Relaxed structures from a DFT study of interstitial C at the ⟨100⟩ edge dislocation in Mo (Im-3m)

They can include metastable forms and reference structures, such as a clean host or a free molecule. Learned potentials proposed many of the starting structures, and made any amorphous part.

The defect in the dipole's cell (CMo588), relaxed in PBEsol with the first 384 atoms held:
589
Lattice="33.1361 0 0 0.0801 30.9729 2.2131 0 0 8.8525" pbc="T T T"
Mo 2.434 0.115 2.214
Mo 15.677 0.063 2.215
Mo 5.752 0.269 2.214
Mo 12.323 0.321 2.215
Mo 9.05 0.395 2.215
Mo 30.522 2.029 2.214
Mo 17.471 2.063 2.214
Mo 0.67 2.172 2.214
Mo 3.99 2.324 2.214
Mo 14.122 2.3 2.215
Mo 7.349 2.524 2.214
Mo 10.694 2.629 2.215
Mo 22.416 4.029 2.215
Mo 25.617 4.036 2.215
Mo 19.206 4.133 2.215
Mo 28.83 4.128 2.214
Mo 15.973 4.303 2.215
Mo 32.056 4.253 2.214
Mo 2.166 4.386 2.214
Mo 5.458 4.538 2.214
Mo 12.685 4.525 2.216
Mo 8.857 4.796 2.215
Mo 24.039 6.228 2.215
Mo 20.884 6.273 2.215
Mo 27.196 6.273 2.215
Mo 17.724 6.394 2.215
Mo 30.359 6.372 2.214
Mo 0.39 6.494 2.215
Mo 3.573 6.622 2.215
Mo 11.289 6.626 2.218
Mo 14.548 6.554 2.215
Mo 6.757 6.777 2.215
Mo 19.416 8.543 2.215
Mo 22.511 8.459 2.215
Mo 25.614 8.457 2.215
Mo 28.721 8.528 2.214
Mo 31.82 8.642 2.214
Mo 16.344 8.687 2.215
Mo 1.76 8.773 2.214
Mo 13.34 8.846 2.216
Mo 4.787 8.926 2.214
Mo 7.712 9.121 2.216
Mo 10.466 9.086 2.216
Mo 21.018 10.728 2.215
Mo 24.078 10.677 2.214
Mo 27.144 10.715 2.214
Mo 30.202 10.817 2.214
Mo 17.98 10.856 2.215
Mo 0.104 10.951 2.214
Mo 14.979 11.032 2.215
Mo 3.113 11.105 2.214
Mo 12.019 11.245 2.215
Mo 6.087 11.284 2.215
Mo 9.059 11.44 2.216
Mo 22.566 12.93 2.214
Mo 25.606 12.921 2.214
Mo 19.54 13.039 2.215
Mo 28.644 13.005 2.214
Mo 31.664 13.139 2.214
Mo 16.539 13.212 2.215
Mo 1.531 13.295 2.214
Mo 13.554 13.409 2.215
Mo 4.524 13.46 2.214
Mo 7.526 13.598 2.215
Mo 10.556 13.59 2.215
Mo 33.128 15.487 2.214
Mo 2.993 15.645 2.214
Mo 15.066 15.583 2.214
Mo 6.005 15.781 2.215
Mo 9.036 15.83 2.215
Mo 12.066 15.757 2.214
Mo 1.456 17.835 2.215
Mo 13.58 17.935 2.214
Mo 4.477 17.969 2.215
Mo 10.555 18.044 2.214
Mo 7.514 18.054 2.215
Mo 2.918 20.157 2.215
Mo 12.102 20.246 2.214
Mo 5.977 20.26 2.215
Mo 9.043 20.297 2.214
Mo 4.4 22.446 2.214
Mo 7.506 22.517 2.214
Mo 10.61 22.515 2.213
Mo 2.761 24.602 2.214
Mo 5.925 24.702 2.214
Mo 9.081 24.747 2.214
Mo 12.236 24.702 2.214
Mo 4.29 26.847 2.214
Mo 7.504 26.938 2.214
Mo 10.705 26.945 2.214
Mo 2.599 28.945 2.214
Mo 5.874 29.08 2.214
Mo 12.366 29.101 2.214
Mo 9.124 29.161 2.214
Mo 0.778 0.038 4.427
Mo 4.091 0.192 4.427
Mo 13.983 0.196 4.428
Mo 7.407 0.346 4.428
Mo 10.68 0.395 4.428
Mo 32.161 2.1 4.427
Mo 2.322 2.247 4.427
Mo 15.801 2.174 4.428
Mo 5.661 2.414 4.427
Mo 12.339 2.514 4.428
Mo 9 2.595 4.428
Mo 24.013 4.018 4.428
Mo 20.811 4.069 4.428
Mo 27.222 4.077 4.428
Mo 17.583 4.215 4.428
Mo 30.44 4.188 4.428
Mo 0.538 4.319 4.428
Mo 14.342 4.405 4.428
Mo 3.791 4.456 4.427
Mo 7.144 4.661 4.428
Mo 10.455 4.899 4.429
Mo 22.459 6.238 4.428
Mo 25.615 6.241 4.428
Mo 19.301 6.326 4.428
Mo 28.774 6.317 4.427
Mo 31.938 6.432 4.428
Mo 16.128 6.475 4.428
Mo 1.97 6.557 4.427
Mo 12.932 6.615 4.43
Mo 5.148 6.69 4.428
Mo 8.415 6.878 4.427
Mo 24.06 8.447 4.428
Mo 20.96 8.493 4.428
Mo 27.167 8.486 4.428
Mo 17.872 8.609 4.428
Mo 30.271 8.582 4.427
Mo 0.225 8.705 4.427
Mo 3.281 8.844 4.428
Mo 14.824 8.769 4.429
Mo 11.86 8.926 4.429
Mo 6.259 9.002 4.428
Mo 9.098 9.301 4.43
Mo 22.546 10.692 4.428
Mo 25.611 10.685 4.427
Mo 19.496 10.786 4.428
Mo 28.675 10.76 4.427
Mo 16.474 10.94 4.428
Mo 31.725 10.88 4.427
Mo 1.613 11.026 4.427
Mo 13.495 11.123 4.428
Mo 4.602 11.191 4.428
Mo 7.555 11.398 4.428
Mo 10.557 11.389 4.429
Mo 24.086 12.912 4.427
Mo 21.05 12.973 4.428
Mo 27.127 12.953 4.427
Mo 18.036 13.118 4.428
Mo 30.156 13.068 4.427
Mo 0.031 13.216 4.427
Mo 15.046 13.31 4.428
Mo 3.028 13.378 4.427
Mo 6.022 13.54 4.428
Mo 12.062 13.508 4.428
Mo 9.043 13.622 4.428
Mo 31.628 15.407 4.428
Mo 16.56 15.487 4.427
Mo 1.492 15.567 4.427
Mo 4.498 15.715 4.428
Mo 13.567 15.676 4.427
Mo 7.518 15.821 4.428
Mo 10.553 15.811 4.428
Mo 2.965 17.906 4.428
Mo 15.084 17.856 4.427
Mo 5.994 18.022 4.428
Mo 12.071 18.002 4.427
Mo 9.035 18.062 4.428
Mo 1.396 20.094 4.428
Mo 4.446 20.214 4.428
Mo 13.624 20.189 4.427
Mo 7.51 20.289 4.427
Mo 10.575 20.283 4.427
Mo 2.85 22.392 4.428
Mo 5.954 22.488 4.427
Mo 9.06 22.527 4.427
Mo 12.161 22.481 4.427
Mo 4.346 24.657 4.427
Mo 7.506 24.734 4.427
Mo 10.661 24.736 4.427
Mo 2.68 26.786 4.427
Mo 5.898 26.898 4.427
Mo 12.31 26.905 4.427
Mo 9.107 26.956 4.427
Mo 0.96 28.874 4.427
Mo 4.24 29.016 4.427
Mo 14.005 29.014 4.428
Mo 7.503 29.132 4.427
Mo 10.745 29.151 4.428
Mo 32.342 30.936 4.427
Mo 2.434 0.115 6.641
Mo 15.677 0.063 6.641
Mo 5.753 0.269 6.64
Mo 12.323 0.321 6.641
Mo 9.05 0.395 6.641
Mo 30.522 2.029 6.641
Mo 17.471 2.063 6.641
Mo 0.67 2.172 6.641
Mo 3.99 2.324 6.64
Mo 14.122 2.3 6.641
Mo 7.349 2.524 6.641
Mo 10.694 2.629 6.641
Mo 22.416 4.029 6.641
Mo 25.617 4.036 6.641
Mo 19.206 4.133 6.641
Mo 28.83 4.128 6.641
Mo 15.973 4.303 6.641
Mo 32.056 4.253 6.641
Mo 2.166 4.386 6.641
Mo 5.458 4.538 6.64
Mo 12.685 4.525 6.642
Mo 8.857 4.797 6.641
Mo 24.039 6.228 6.641
Mo 20.884 6.273 6.641
Mo 27.196 6.273 6.641
Mo 17.724 6.394 6.641
Mo 30.359 6.372 6.64
Mo 0.39 6.494 6.641
Mo 3.573 6.622 6.641
Mo 11.289 6.626 6.643
Mo 14.548 6.554 6.642
Mo 6.757 6.777 6.641
Mo 19.416 8.543 6.641
Mo 22.511 8.459 6.641
Mo 25.614 8.457 6.641
Mo 28.721 8.528 6.641
Mo 31.82 8.642 6.64
Mo 16.344 8.687 6.642
Mo 1.76 8.773 6.64
Mo 13.34 8.846 6.643
Mo 4.787 8.926 6.641
Mo 7.712 9.121 6.642
Mo 10.466 9.086 6.643
Mo 21.018 10.728 6.641
Mo 24.078 10.677 6.641
Mo 27.144 10.715 6.64
Mo 30.202 10.817 6.64
Mo 17.98 10.856 6.641
Mo 0.104 10.951 6.64
Mo 14.979 11.032 6.641
Mo 3.113 11.105 6.64
Mo 12.019 11.245 6.641
Mo 6.087 11.284 6.641
Mo 9.059 11.44 6.642
Mo 22.566 12.93 6.641
Mo 25.606 12.921 6.64
Mo 19.54 13.039 6.641
Mo 28.644 13.005 6.64
Mo 31.664 13.139 6.64
Mo 16.539 13.212 6.641
Mo 1.531 13.295 6.64
Mo 13.554 13.409 6.641
Mo 4.524 13.46 6.64
Mo 7.526 13.598 6.641
Mo 10.556 13.59 6.641
Mo 33.128 15.487 6.64
Mo 2.993 15.645 6.641
Mo 15.066 15.583 6.64
Mo 6.005 15.781 6.641
Mo 9.036 15.83 6.641
Mo 12.066 15.757 6.641
Mo 1.456 17.835 6.641
Mo 13.58 17.935 6.64
Mo 4.477 17.969 6.641
Mo 10.555 18.044 6.64
Mo 7.514 18.054 6.641
Mo 2.918 20.157 6.641
Mo 12.102 20.246 6.64
Mo 5.977 20.26 6.641
Mo 9.043 20.297 6.64
Mo 4.4 22.446 6.641
Mo 7.506 22.517 6.64
Mo 10.61 22.515 6.64
Mo 2.761 24.602 6.641
Mo 5.925 24.702 6.64
Mo 9.081 24.747 6.64
Mo 12.236 24.702 6.64
Mo 4.29 26.847 6.64
Mo 7.504 26.938 6.64
Mo 10.705 26.945 6.64
Mo 2.599 28.945 6.64
Mo 5.874 29.08 6.64
Mo 12.366 29.101 6.641
Mo 9.124 29.161 6.64
Mo 0.778 0.038 8.854
Mo 4.091 0.192 8.854
Mo 13.983 0.196 8.854
Mo 7.407 0.346 8.854
Mo 10.68 0.395 8.855
Mo 32.161 2.1 8.854
Mo 2.322 2.247 8.854
Mo 15.801 2.174 8.855
Mo 5.661 2.414 8.854
Mo 12.339 2.514 8.855
Mo 9 2.595 8.855
Mo 24.013 4.018 8.855
Mo 20.811 4.069 8.854
Mo 27.222 4.077 8.854
Mo 17.583 4.215 8.854
Mo 30.44 4.188 8.854
Mo 0.538 4.319 8.854
Mo 14.341 4.405 8.855
Mo 3.791 4.456 8.854
Mo 7.144 4.661 8.855
Mo 10.456 4.897 8.856
Mo 22.459 6.238 8.855
Mo 25.615 6.241 8.855
Mo 19.301 6.326 8.855
Mo 28.774 6.317 8.854
Mo 31.938 6.432 8.855
Mo 16.128 6.475 8.855
Mo 1.97 6.557 8.854
Mo 12.932 6.615 8.857
Mo 5.148 6.69 8.855
Mo 8.415 6.878 8.854
Mo 24.06 8.447 8.855
Mo 20.96 8.493 8.855
Mo 27.167 8.486 8.854
Mo 17.872 8.609 8.855
Mo 30.271 8.582 8.854
Mo 0.225 8.705 8.854
Mo 3.281 8.844 8.854
Mo 14.824 8.769 8.856
Mo 11.86 8.926 8.856
Mo 6.259 9.002 8.855
Mo 9.098 9.301 8.856
Mo 22.546 10.692 8.854
Mo 25.611 10.685 8.854
Mo 19.496 10.786 8.855
Mo 28.675 10.76 8.854
Mo 16.474 10.94 8.855
Mo 31.725 10.88 8.854
Mo 1.613 11.026 8.854
Mo 13.495 11.123 8.855
Mo 4.602 11.192 8.854
Mo 7.555 11.398 8.854
Mo 10.557 11.389 8.855
Mo 24.086 12.912 8.854
Mo 21.05 12.973 8.854
Mo 27.127 12.953 8.854
Mo 18.036 13.118 8.855
Mo 30.156 13.068 8.854
Mo 0.031 13.216 8.854
Mo 15.046 13.31 8.855
Mo 3.028 13.378 8.854
Mo 6.022 13.54 8.855
Mo 12.062 13.508 8.855
Mo 9.043 13.622 8.855
Mo 31.628 15.407 8.854
Mo 16.56 15.487 8.854
Mo 1.492 15.567 8.854
Mo 4.498 15.715 8.855
Mo 13.567 15.676 8.854
Mo 7.518 15.821 8.855
Mo 10.553 15.811 8.854
Mo 2.965 17.906 8.854
Mo 15.084 17.856 8.854
Mo 5.994 18.022 8.855
Mo 12.071 18.002 8.854
Mo 9.035 18.062 8.854
Mo 1.396 20.094 8.855
Mo 4.446 20.214 8.854
Mo 13.624 20.189 8.854
Mo 7.51 20.289 8.854
Mo 10.575 20.283 8.854
Mo 2.85 22.392 8.854
Mo 5.954 22.488 8.854
Mo 9.06 22.527 8.854
Mo 12.161 22.481 8.854
Mo 4.346 24.657 8.854
Mo 7.506 24.734 8.854
Mo 10.661 24.736 8.853
Mo 2.68 26.786 8.854
Mo 5.898 26.898 8.854
Mo 12.31 26.905 8.854
Mo 9.107 26.956 8.854
Mo 0.96 28.874 8.854
Mo 4.24 29.016 8.854
Mo 14.005 29.014 8.854
Mo 7.503 29.132 8.854
Mo 10.745 29.151 8.854
Mo 32.342 30.936 8.854
Mo 24.004 1.817 2.214
Mo 20.755 1.89 2.214
Mo 27.247 1.885 2.214
Mo 24.085 15.141 2.214
Mo 21.054 15.214 2.214
Mo 27.12 15.186 2.214
Mo 30.13 15.33 2.214
Mo 18.054 15.392 2.215
Mo 22.565 17.379 2.213
Mo 25.599 17.361 2.214
Mo 28.602 17.515 2.215
Mo 19.57 17.57 2.213
Mo 31.591 17.68 2.215
Mo 16.584 17.765 2.214
Mo 24.078 19.509 2.213
Mo 21.121 19.737 2.213
Mo 27.042 19.684 2.214
Mo 18.154 19.942 2.213
Mo 30.011 19.866 2.215
Mo 33.017 20.025 2.215
Mo 15.144 20.119 2.214
Mo 22.704 21.931 2.212
Mo 25.461 21.874 2.213
Mo 19.809 22.116 2.212
Mo 28.348 22.051 2.215
Mo 31.362 22.203 2.215
Mo 1.3 22.334 2.215
Mo 16.788 22.287 2.213
Mo 13.711 22.43 2.214
Mo 26.37 24.228 2.215
Mo 21.772 24.292 2.211
Mo 29.559 24.349 2.215
Mo 18.574 24.418 2.213
Mo 32.732 24.482 2.214
Mo 15.4 24.578 2.213
Mo 24.117 26.139 2.214
Mo 27.64 26.414 2.214
Mo 20.46 26.464 2.214
Mo 30.947 26.586 2.214
Mo 1.06 26.722 2.214
Mo 17.166 26.669 2.214
Mo 13.92 26.84 2.214
Mo 22.414 28.402 2.214
Mo 25.731 28.404 2.215
Mo 29.104 28.635 2.214
Mo 19.007 28.689 2.214
Mo 32.443 28.802 2.214
Mo 15.652 28.91 2.215
Mo 24.073 30.577 2.214
Mo 20.789 30.695 2.214
Mo 27.353 30.682 2.215
Mo 17.438 30.915 2.214
Mo 30.674 30.853 2.214
Mo 22.382 1.833 4.428
Mo 25.622 1.834 4.428
Mo 19.112 1.973 4.427
Mo 28.879 1.953 4.428
Mo 25.605 15.147 4.427
Mo 22.566 15.16 4.427
Mo 19.553 15.301 4.428
Mo 28.625 15.258 4.428
Mo 24.081 17.339 4.428
Mo 27.104 17.426 4.427
Mo 21.062 17.462 4.426
Mo 30.095 17.595 4.429
Mo 18.078 17.666 4.429
Mo 33.09 17.76 4.428
Mo 25.592 19.544 4.434
Mo 22.564 19.568 4.432
Mo 28.523 19.793 4.43
Mo 19.641 19.858 4.428
Mo 16.654 20.035 4.427
Mo 31.509 19.95 4.428
Mo 24.079 21.566 4.361
Mo 26.854 21.993 4.428
Mo 21.304 22.056 4.423
Mo 29.836 22.125 4.43
Mo 18.315 22.2 4.428
Mo 32.893 22.271 4.429
Mo 15.254 22.364 4.428
Mo 20.162 24.342 4.42
Mo 27.968 24.285 4.421
Mo 31.132 24.416 4.429
Mo 1.176 24.544 4.427
Mo 16.997 24.499 4.428
Mo 13.821 24.647 4.427
Mo 22.318 26.247 4.417
Mo 25.846 26.239 4.421
Mo 29.306 26.512 4.427
Mo 18.804 26.575 4.426
Mo 32.573 26.656 4.428
Mo 15.541 26.758 4.427
Mo 24.074 28.359 4.437
Mo 20.727 28.542 4.424
Mo 27.41 28.521 4.423
Mo 30.783 28.722 4.426
Mo 17.321 28.801 4.426
Mo 22.44 30.609 4.426
Mo 25.709 30.609 4.425
Mo 19.124 30.801 4.427
Mo 29.013 30.768 4.427
Mo 24.061 24.075 4.559
Mo 24.004 1.817 6.642
Mo 20.755 1.89 6.641
Mo 27.247 1.885 6.641
Mo 24.085 15.14 6.64
Mo 21.054 15.216 6.64
Mo 27.12 15.189 6.64
Mo 30.13 15.329 6.641
Mo 18.054 15.391 6.641
Mo 22.568 17.378 6.639
Mo 25.597 17.359 6.64
Mo 28.599 17.515 6.641
Mo 19.572 17.57 6.639
Mo 31.589 17.68 6.641
Mo 16.585 17.766 6.64
Mo 24.078 19.536 6.639
Mo 21.123 19.73 6.64
Mo 27.037 19.683 6.64
Mo 18.153 19.943 6.639
Mo 30.011 19.868 6.641
Mo 33.017 20.024 6.641
Mo 15.144 20.118 6.64
Mo 22.768 21.993 6.637
Mo 25.382 21.956 6.641
Mo 19.849 22.123 6.638
Mo 28.305 22.06 6.641
Mo 31.348 22.203 6.641
Mo 1.297 22.334 6.641
Mo 16.801 22.287 6.639
Mo 13.714 22.43 6.64
C 24.072 23.939 6.64
Mo 21.791 24.333 6.637
Mo 26.36 24.27 6.642
Mo 18.584 24.422 6.639
Mo 29.549 24.353 6.641
Mo 32.73 24.482 6.641
Mo 15.402 24.578 6.64
Mo 24.115 26.137 6.64
Mo 27.663 26.445 6.641
Mo 20.434 26.49 6.64
Mo 30.948 26.588 6.64
Mo 1.06 26.721 6.641
Mo 17.163 26.671 6.641
Mo 13.92 26.839 6.64
Mo 22.403 28.412 6.641
Mo 25.749 28.421 6.641
Mo 29.121 28.642 6.641
Mo 18.989 28.695 6.64
Mo 32.445 28.802 6.641
Mo 15.651 28.91 6.641
Mo 24.073 30.583 6.641
Mo 20.783 30.695 6.64
Mo 27.358 30.682 6.641
Mo 17.436 30.917 6.641
Mo 30.676 30.854 6.64
Mo 24.059 24.073 8.721
Mo 25.593 19.544 8.847
Mo 22.564 19.567 8.847
Mo 24.073 28.359 8.844
Mo 22.382 1.833 8.854
Mo 25.621 1.835 8.854
Mo 19.112 1.973 8.853
Mo 28.879 1.952 8.854
Mo 25.605 15.147 8.853
Mo 22.566 15.16 8.853
Mo 19.553 15.301 8.853
Mo 28.625 15.258 8.853
Mo 24.082 17.339 8.851
Mo 27.105 17.426 8.854
Mo 21.062 17.461 8.854
Mo 30.096 17.595 8.852
Mo 18.078 17.666 8.852
Mo 33.09 17.76 8.854
Mo 28.523 19.793 8.852
Mo 19.641 19.858 8.85
Mo 16.654 20.035 8.853
Mo 31.509 19.95 8.854
Mo 24.079 21.565 8.917
Mo 26.856 21.993 8.853
Mo 21.304 22.055 8.853
Mo 29.836 22.125 8.851
Mo 18.315 22.2 8.85
Mo 32.893 22.271 8.853
Mo 15.254 22.365 8.852
Mo 20.162 24.342 8.857
Mo 27.968 24.285 8.86
Mo 31.133 24.416 8.853
Mo 1.176 24.543 8.853
Mo 16.997 24.499 8.852
Mo 13.821 24.647 8.853
Mo 22.317 26.246 8.862
Mo 25.845 26.24 8.862
Mo 29.306 26.511 8.855
Mo 18.805 26.575 8.854
Mo 32.573 26.656 8.853
Mo 15.541 26.759 8.854
Mo 20.726 28.542 8.856
Mo 27.41 28.521 8.859
Mo 30.783 28.723 8.855
Mo 17.322 28.801 8.855
Mo 22.44 30.609 8.855
Mo 25.708 30.609 8.856
Mo 19.124 30.801 8.854
Mo 29.013 30.768 8.854
